Relaxed surfaces of LaBaTlSc2Se2S4 (Cmmm)

Miller indices refer to the conventional cell with roughly a = 24.1 Å, b = 7.0 Å, c = 7.0 Å. A slab's termination, or an adsorbate's site, needn't be the most stable one. Unless it was free, the lattice is the bulk crystal's, which may come from another functional.

A (100) slab (2 Ba, 2 La, 8 S, 4 Sc, 4 Se and 2 Tl atoms), relaxed in r2SCAN:
22
Lattice="6.8802 0 0 0 6.8881 0 0 0 25.7477" pbc="T T F"
Se 0 0 7.923
Se 3.44 3.444 7.924
Tl 3.44 0 8.23
Ba 0 3.444 8.459
Sc 0 0 10.406
Sc 3.44 3.444 10.407
S 1.706 1.737 11.102
S 5.175 1.737 11.102
S 1.706 5.151 11.102
S 5.175 5.151 11.102
La 3.44 0 12.874
La 0 3.444 12.874
S 1.706 1.737 14.646
S 5.175 1.737 14.646
S 1.706 5.151 14.646
S 5.175 5.151 14.646
Sc 0 0 15.342
Sc 3.44 3.444 15.341
Ba 0 3.444 17.288
Tl 3.44 0 17.518
Se 0 0 17.825
Se 3.44 3.444 17.824
